Relaxed structures: P63/mmc AuSn(0001) on R-3m KPrO2(10-14)

7 cells of AuSn(0001) on 4 of KPrO2(10-14), with [1-100] along [1-210]; the film is strained by −1.1% and −2.8% in the plane and +2.4% along its normal. The learned potential PET-MAD placed the film on the substrate, for up to three pairs of terminations. DFT then relaxed up to 6 Å on each side of the interface, with the rest of the substrate held and the rest of the film rigid, and the same atoms of each slab alone.

The interface (35 Au, 28 K, 56 O, 28 Pr and 35 Sn atoms), relaxed in r2SCAN+rVV10:
182
Lattice="-7.2941 0 0 -3.6471 -15 0 0 0 44.8" pbc="T T F"
K -7.289 -10.683 6.763
K -3.642 -10.683 6.763
K -7.289 -3.183 6.763
K -3.642 -3.183 6.763
Pr -7.297 -14.536 6.94
Pr -3.65 -14.536 6.94
O -9.12 -8.507 6.874
O -5.473 -8.507 6.874
Pr -7.297 -7.035 6.94
Pr -3.65 -7.035 6.94
O -5.473 -1.007 6.874
O -1.826 -1.007 6.874
O -9.119 -12.867 7.129
O -5.472 -12.867 7.129
O -5.472 -5.367 7.129
O -1.825 -5.367 7.129
O -7.293 -14.254 9.291
O -3.646 -14.254 9.291
O -7.293 -6.754 9.291
O -3.646 -6.754 9.291
Pr -9.121 -12.623 9.498
Pr -5.474 -12.623 9.498
Pr -5.474 -5.123 9.498
Pr -1.827 -5.123 9.498
K -9.115 -8.912 9.553
K -5.468 -8.912 9.553
K -5.468 -1.413 9.553
K -1.821 -1.413 9.553
O -7.295 -11.046 9.74
O -3.647 -11.046 9.74
O -7.295 -3.546 9.74
O -3.647 -3.546 9.74
O -9.118 -12.44 11.993
O -5.471 -12.44 11.993
O -5.471 -4.94 11.993
O -1.823 -4.94 11.993
K -7.294 -14.594 12.182
K -3.647 -14.594 12.182
Pr -7.294 -10.844 12.182
Pr -3.647 -10.844 12.182
K -7.294 -7.094 12.182
K -3.647 -7.094 12.182
Pr -7.294 -3.344 12.182
Pr -3.647 -3.344 12.182
O -9.118 -9.247 12.371
O -5.471 -9.247 12.371
O -5.471 -1.747 12.371
O -1.823 -1.747 12.371
O -7.294 -10.667 14.606
O -3.647 -10.667 14.606
O -7.294 -3.167 14.606
O -3.647 -3.167 14.606
K -9.118 -12.82 14.795
K -5.471 -12.82 14.795
Pr -9.118 -9.07 14.795
Pr -5.471 -9.07 14.795
K -5.471 -5.32 14.795
K -1.823 -5.32 14.795
Pr -5.471 -1.57 14.795
Pr -1.823 -1.57 14.795
O -7.294 -14.974 14.984
O -3.647 -14.974 14.984
O -7.294 -7.474 14.984
O -3.647 -7.474 14.984
O -9.118 -8.893 17.22
O -5.471 -8.893 17.22
O -5.471 -1.393 17.22
O -1.823 -1.393 17.22
Pr -7.294 -14.797 17.409
Pr -3.647 -14.797 17.409
K -7.294 -11.047 17.409
K -3.647 -11.047 17.409
Pr -7.294 -7.297 17.409
Pr -3.647 -7.297 17.409
K -7.294 -3.547 17.409
K -3.647 -3.547 17.409
O -9.118 -13.2 17.598
O -5.471 -13.2 17.598
O -5.471 -5.7 17.598
O -1.823 -5.7 17.598
O -7.285 -14.62 19.82
O -3.631 -14.618 19.842
O -7.322 -7.111 19.827
O -3.645 -7.115 19.837
Pr -9.087 -13.064 20.045
K -9.065 -9.243 20.05
Pr -1.835 -5.526 20.031
K -1.839 -1.779 20.034
Pr -5.467 -13.07 20.051
K -5.5 -9.247 20.051
Pr -5.494 -5.533 20.061
K -5.478 -1.755 20.093
O -3.627 -11.43 20.237
O -7.314 -3.911 20.311
O -3.678 -3.905 20.275
O -7.272 -11.44 20.368
O -9.095 -12.867 22.422
O -5.427 -12.866 22.445
O -1.88 -5.357 22.434
O -5.506 -5.336 22.376
Pr -3.591 -11.229 22.548
K -3.599 -7.41 22.636
Pr -3.66 -3.703 22.634
O -1.853 -2.241 22.604
Pr -7.261 -11.291 22.73
O -9.064 -9.664 22.721
O -5.455 -9.706 22.667
Pr -7.376 -3.781 22.688
K -7.31 -0.091 22.69
O -5.551 -2.157 22.918
K -7.272 -7.442 22.985
K -3.587 -0.049 23.14
Au -4.952 -9.306 24.794
Au -4.84 -12.97 24.915
Au -9.238 -9.68 25.002
Au -9.312 -12.713 25.093
Au -5.813 -2.171 25.103
Au -2.056 -5.395 25.186
Au -4.734 -4.882 25.421
Sn -3.792 -7.338 26.247
Sn -7.174 -0.071 26.323
Sn -3.386 -2.429 26.442
Sn -7.054 -13.05 26.488
Sn -7.075 -8.917 26.492
Sn -7.181 -4.609 26.486
Sn -3.663 -11.071 26.66
Au -6.019 -2.403 27.846
Au -2.279 -0.275 27.759
Au -2.276 -8.85 27.924
Au -6.024 -6.728 27.853
Au -2.374 -4.495 27.934
Au -9.617 -13.24 27.983
Au -6.075 -10.984 27.979
Sn -8.438 -6.706 29.325
Sn -4.811 -4.572 29.332
Sn -4.726 -0.36 29.275
Sn -4.811 -13.201 29.401
Sn -8.473 -11.027 29.382
Sn -4.815 -8.846 29.396
Sn -1.153 -2.399 29.353
Au -9.663 -13.169 30.795
Au -6.016 -11.026 30.795
Au -2.369 -8.883 30.795
Au -6.016 -6.741 30.795
Au -2.369 -4.598 30.795
Au -6.016 -2.455 30.795
Au -2.369 -0.312 30.795
Sn -7.21 -13.169 32.224
Sn -3.563 -11.026 32.224
Sn -7.21 -8.883 32.224
Sn -3.563 -6.74 32.224
Sn -7.21 -4.598 32.224
Sn -3.563 -2.455 32.224
Sn -7.21 -0.312 32.224
Au -9.666 -13.168 33.655
Au -6.019 -11.025 33.655
Au -2.372 -8.882 33.655
Au -6.019 -6.739 33.655
Au -2.372 -4.596 33.655
Au -6.019 -2.453 33.655
Au -2.372 -0.31 33.655
Sn -4.821 -13.167 35.118
Sn -8.468 -11.024 35.118
Sn -4.821 -8.881 35.118
Sn -8.468 -6.738 35.118
Sn -4.821 -4.595 35.118
Sn -1.174 -2.453 35.118
Sn -4.821 -0.31 35.118
Au -9.657 -13.165 36.59
Au -6.01 -11.022 36.59
Au -2.363 -8.879 36.59
Au -6.01 -6.736 36.59
Au -2.363 -4.593 36.59
Au -6.01 -2.45 36.59
Au -2.363 -0.307 36.59
Sn -7.205 -13.165 37.886
Sn -3.558 -11.022 37.886
Sn -7.205 -8.88 37.886
Sn -3.558 -6.737 37.886
Sn -7.205 -4.594 37.886
Sn -3.558 -2.451 37.886
Sn -7.205 -0.308 37.886

The strained slab of P63/mmc AuSn(0001) alone (35 Au and 35 Sn atoms), relaxed in r2SCAN+rVV10:
70
Lattice="-7.2941 0 0 -3.6471 -15 0 0 0 26.88" pbc="T T F"
Au -4.596 -12.38 6.891
Au -4.661 -9.535 6.927
Au -4.733 -4.518 7.093
Au -9.175 -12.406 7.269
Au -9.204 -9.581 7.304
Au -6.094 -2.089 7.382
Au -2.116 -5.037 7.456
Sn -10.793 -14.736 8.034
Sn -3.779 -7.14 8.015
Sn -6.828 -12.968 8.293
Sn -6.892 -8.941 8.38
Sn -7.026 -4.61 8.52
Sn -3.463 -2.334 8.461
Sn -3.508 -10.951 9.129
Au -2.143 -0.159 9.64
Au -5.928 -6.771 9.832
Au -6.116 -10.983 10.05
Au -2.407 -8.502 10.027
Au -9.612 -13.307 10.079
Au -2.33 -4.312 10.099
Au -5.895 -2.509 10.1
Sn -4.579 -0.341 11.235
Sn -8.348 -6.594 11.402
Sn -4.762 -4.633 11.438
Sn -1.092 -2.239 11.397
Sn -4.814 -13.172 11.496
Sn -8.475 -10.951 11.481
Sn -4.818 -8.799 11.512
Au -9.62 -13.119 12.892
Au -5.973 -10.976 12.892
Au -2.326 -8.833 12.892
Au -5.973 -6.69 12.892
Au -2.326 -4.547 12.892
Au -5.973 -2.405 12.892
Au -2.326 -0.262 12.892
Sn -7.167 -13.119 14.321
Sn -3.52 -10.976 14.321
Sn -7.167 -8.833 14.321
Sn -3.52 -6.69 14.321
Sn -7.167 -4.547 14.321
Sn -3.52 -2.404 14.321
Sn -7.167 -0.262 14.321
Au -9.623 -13.117 15.751
Au -5.976 -10.974 15.751
Au -2.329 -8.832 15.751
Au -5.976 -6.689 15.751
Au -2.329 -4.546 15.751
Au -5.976 -2.403 15.751
Au -2.329 -0.26 15.751
Sn -4.778 -13.117 17.215
Sn -8.425 -10.974 17.215
Sn -4.778 -8.831 17.215
Sn -8.425 -6.688 17.215
Sn -4.778 -4.545 17.215
Sn -1.131 -2.402 17.215
Sn -4.778 -0.259 17.215
Au -9.614 -13.114 18.687
Au -5.967 -10.971 18.687
Au -2.32 -8.829 18.687
Au -5.967 -6.686 18.687
Au -2.32 -4.543 18.687
Au -5.967 -2.4 18.687
Au -2.32 -0.257 18.687
Sn -7.162 -13.115 19.983
Sn -3.515 -10.972 19.983
Sn -7.162 -8.829 19.983
Sn -3.515 -6.686 19.983
Sn -7.162 -4.544 19.983
Sn -3.515 -2.401 19.983
Sn -7.162 -0.258 19.983

The interface (35 Au, 28 K, 56 O, 28 Pr and 35 Sn atoms), relaxed in r2SCAN+rVV10:
182
Lattice="-7.2941 0 0 -3.6471 -15 0 0 0 44.8" pbc="T T F"
K -7.289 -10.683 6.622
K -3.642 -10.683 6.622
K -7.289 -3.183 6.622
K -3.642 -3.183 6.622
O -9.12 -8.507 6.733
O -5.473 -8.507 6.733
O -5.473 -1.007 6.733
O -1.826 -1.007 6.733
Pr -7.297 -14.536 6.799
Pr -3.65 -14.536 6.799
Pr -7.297 -7.035 6.799
Pr -3.65 -7.035 6.799
O -9.119 -12.867 6.988
O -5.472 -12.867 6.988
O -5.472 -5.367 6.988
O -1.825 -5.367 6.988
O -7.293 -14.254 9.15
O -3.646 -14.254 9.15
O -7.293 -6.754 9.15
O -3.646 -6.754 9.15
Pr -9.121 -12.623 9.357
Pr -5.474 -12.623 9.357
K -9.115 -8.912 9.412
K -5.468 -8.912 9.412
Pr -5.474 -5.123 9.357
Pr -1.827 -5.123 9.357
K -5.468 -1.413 9.412
K -1.821 -1.413 9.412
O -7.295 -11.046 9.599
O -3.647 -11.046 9.599
O -7.295 -3.546 9.599
O -3.647 -3.546 9.599
O -9.118 -12.44 11.852
O -5.471 -12.44 11.852
O -5.471 -4.94 11.852
O -1.823 -4.94 11.852
K -7.294 -14.594 12.041
K -3.647 -14.594 12.041
Pr -7.294 -10.844 12.041
Pr -3.647 -10.844 12.041
K -7.294 -7.094 12.041
K -3.647 -7.094 12.041
Pr -7.294 -3.344 12.041
Pr -3.647 -3.344 12.041
O -9.118 -9.247 12.23
O -5.471 -9.247 12.23
O -5.471 -1.747 12.23
O -1.823 -1.747 12.23
O -7.294 -10.667 14.465
O -3.647 -10.667 14.465
O -7.294 -3.167 14.465
O -3.647 -3.167 14.465
K -9.118 -12.82 14.654
K -5.471 -12.82 14.654
Pr -9.118 -9.07 14.654
Pr -5.471 -9.07 14.654
K -5.471 -5.32 14.654
K -1.823 -5.32 14.654
Pr -5.471 -1.57 14.654
Pr -1.823 -1.57 14.654
O -7.294 -14.974 14.843
O -3.647 -14.974 14.843
O -7.294 -7.474 14.843
O -3.647 -7.474 14.843
O -9.118 -8.893 17.079
O -5.471 -8.893 17.079
O -5.471 -1.393 17.079
O -1.823 -1.393 17.079
Pr -7.294 -14.797 17.268
Pr -3.647 -14.797 17.268
K -7.294 -11.047 17.268
K -3.647 -11.047 17.268
Pr -7.294 -7.297 17.268
Pr -3.647 -7.297 17.268
K -7.294 -3.547 17.268
K -3.647 -3.547 17.268
O -9.118 -13.2 17.457
O -5.471 -13.2 17.457
O -5.471 -5.7 17.457
O -1.823 -5.7 17.457
O -7.274 -14.618 19.698
O -3.676 -14.616 19.69
O -7.293 -7.119 19.701
O -3.642 -7.119 19.709
K -5.487 -1.786 19.843
Pr -9.124 -13.046 19.927
Pr -5.474 -13.02 19.884
K -9.101 -9.259 19.89
K -5.488 -9.28 19.895
Pr -5.471 -5.537 19.903
Pr -1.815 -5.517 19.915
K -1.806 -1.737 19.9
O -3.638 -3.89 20.143
O -7.327 -11.411 20.198
O -3.63 -11.39 20.175
O -7.298 -3.9 20.187
O -5.472 -12.914 22.238
O -9.146 -12.829 22.244
O -1.832 -5.278 22.22
O -5.455 -5.34 22.271
O -5.51 -9.798 22.427
O -5.489 -2.224 22.358
Pr -3.725 -11.289 22.538
Pr -3.704 -3.742 22.508
Pr -7.237 -11.359 22.575
K -3.624 -7.474 22.621
Pr -7.216 -3.775 22.568
K -3.691 -0.045 22.608
K -10.869 -14.982 22.682
K -7.213 -7.539 22.743
O -1.824 -2.164 23.225
O -9.116 -9.809 23.296
Sn -1.711 -1.716 25.277
Sn -9.005 -9.827 25.375
Sn -1.773 -5.71 25.428
Sn -8.956 -14.258 25.534
Sn -5.286 -12.209 25.52
Sn -5.234 -7.891 25.579
Sn -5.204 -3.651 25.564
Au -4.203 -14.485 26.53
Au -7.811 -12.003 26.549
Au -4.061 -10.075 26.716
Au -7.765 -7.797 26.652
Au -7.719 -3.66 26.663
Au -4.059 -1.429 26.659
Au -4.086 -5.768 26.869
Sn -6.588 -14.235 28.099
Sn -10.209 -12.292 28.117
Sn -6.479 -1.468 28.141
Sn -6.491 -10.022 28.171
Sn -2.886 -7.895 28.239
Sn -6.541 -5.763 28.203
Sn -2.875 -3.603 28.199
Au -4.106 -14.351 29.549
Au -7.733 -12.169 29.558
Au -4.073 -10.064 29.608
Au -7.718 -7.91 29.588
Au -7.712 -3.587 29.584
Au -4.081 -1.442 29.593
Au -4.067 -5.739 29.679
Sn -8.923 -14.311 31.032
Sn -5.276 -12.168 31.032
Sn -8.923 -10.026 31.032
Sn -5.276 -7.883 31.032
Sn -1.629 -5.74 31.032
Sn -5.276 -3.597 31.032
Sn -1.629 -1.454 31.032
Au -4.082 -14.311 32.463
Au -7.73 -12.168 32.463
Au -4.082 -10.025 32.463
Au -7.729 -7.883 32.463
Au -4.082 -5.74 32.463
Au -7.729 -3.597 32.463
Au -4.082 -1.454 32.463
Sn -6.533 -14.308 33.907
Sn -10.18 -12.165 33.907
Sn -6.533 -10.022 33.907
Sn -2.886 -7.879 33.907
Sn -6.533 -5.737 33.907
Sn -2.886 -3.594 33.907
Sn -6.533 -1.451 33.907
Au -4.077 -14.306 35.314
Au -7.724 -12.163 35.314
Au -4.077 -10.02 35.314
Au -7.724 -7.877 35.314
Au -4.077 -5.735 35.314
Au -7.724 -3.592 35.314
Au -4.077 -1.449 35.314
Sn -8.934 -14.309 36.952
Sn -5.287 -12.167 36.952
Sn -8.934 -10.024 36.952
Sn -5.287 -7.881 36.952
Sn -1.64 -5.738 36.952
Sn -5.287 -3.595 36.952
Sn -1.639 -1.452 36.952
Au -4.095 -14.31 38.191
Au -7.742 -12.167 38.191
Au -4.095 -10.024 38.191
Au -7.742 -7.881 38.191
Au -4.095 -5.739 38.191
Au -7.742 -3.596 38.191
Au -4.095 -1.453 38.191

The strained slab of P63/mmc AuSn(0001) alone (35 Au and 35 Sn atoms), relaxed in r2SCAN+rVV10:
70
Lattice="-7.2941 0 0 -3.6471 -15 0 0 0 25.92" pbc="T T F"
Sn -8.914 -14.29 6.544
Sn -5.267 -12.149 6.545
Sn -8.912 -10.003 6.545
Sn -5.264 -7.861 6.544
Sn -1.617 -5.72 6.545
Sn -5.265 -3.577 6.545
Sn -1.619 -1.433 6.546
Au -4.085 -14.29 7.889
Au -7.733 -12.147 7.887
Au -4.085 -10.005 7.887
Au -7.73 -7.862 7.888
Au -4.083 -5.719 7.889
Au -7.731 -3.576 7.888
Au -4.086 -1.433 7.887
Sn -6.533 -14.298 9.313
Sn -10.179 -12.156 9.315
Sn -6.531 -10.013 9.315
Sn -2.884 -7.87 9.314
Sn -6.531 -5.727 9.314
Sn -2.884 -3.584 9.315
Sn -6.532 -1.442 9.315
Au -4.088 -14.297 10.796
Au -7.734 -12.154 10.796
Au -4.086 -10.011 10.796
Au -7.733 -7.869 10.796
Au -4.086 -5.726 10.796
Au -7.734 -3.583 10.796
Au -4.087 -1.44 10.796
Sn -8.932 -14.288 12.217
Sn -5.285 -12.145 12.217
Sn -8.932 -10.002 12.217
Sn -5.285 -7.859 12.217
Sn -1.638 -5.716 12.217
Sn -5.285 -3.573 12.217
Sn -1.638 -1.431 12.217
Au -4.091 -14.287 13.648
Au -7.738 -12.145 13.648
Au -4.091 -10.002 13.648
Au -7.738 -7.859 13.648
Au -4.091 -5.716 13.648
Au -7.738 -3.573 13.648
Au -4.091 -1.43 13.648
Sn -6.542 -14.284 15.092
Sn -10.189 -12.141 15.092
Sn -6.542 -9.999 15.092
Sn -2.895 -7.856 15.092
Sn -6.542 -5.713 15.092
Sn -2.895 -3.57 15.092
Sn -6.542 -1.427 15.092
Au -4.085 -14.282 16.499
Au -7.732 -12.139 16.499
Au -4.085 -9.997 16.499
Au -7.732 -7.854 16.499
Au -4.085 -5.711 16.499
Au -7.732 -3.568 16.499
Au -4.085 -1.425 16.499
Sn -8.943 -14.286 18.137
Sn -5.295 -12.143 18.137
Sn -8.943 -10 18.137
Sn -5.295 -7.857 18.137
Sn -1.648 -5.714 18.137
Sn -5.295 -3.571 18.137
Sn -1.648 -1.429 18.137
Au -4.104 -14.286 19.376
Au -7.751 -12.143 19.376
Au -4.104 -10.001 19.376
Au -7.751 -7.858 19.376
Au -4.104 -5.715 19.376
Au -7.751 -3.572 19.376
Au -4.104 -1.429 19.376
